Relaxed crystal structures

Cu2HgGeTeS3 (Cm), relaxed in HSE06:
{"group": "Cm", "cell": {"a": 8.094, "b": 8.012, "c": 6.733, "beta": 125.61}, "sites": [["Cu", "4b", 0, 0.2223, 0], ["Hg", "2a", 0.4892, 0, 0.4756], ["Ge", "2a", 0.9622, 0, 0.4617], ["Te", "2a", 0.3507, 0, 0.7614], ["S", "2a", 0.8771, 0, 0.7264], ["S", "4b", 0.3496, 0.276, 0.2115]]}

Hg3TeS2 (Cc), relaxed in HSE06:
{"group": "Cc", "cell": {"a": 7.497, "b": 13.033, "c": 7.497, "beta": 109.34}, "sites": [["Hg", "4a", 0, 0.0812, 0], ["Hg", "4a", 0.0245, 0.238, 0.5026], ["Hg", "4a", 0.0328, 0.3995, 0.0281], ["Te", "4a", 0.3962, 0.0846, 0.1335], ["S", "4a", 0.3914, 0.257, 0.6353], ["S", "4a", 0.3939, 0.4173, 0.1342]]}
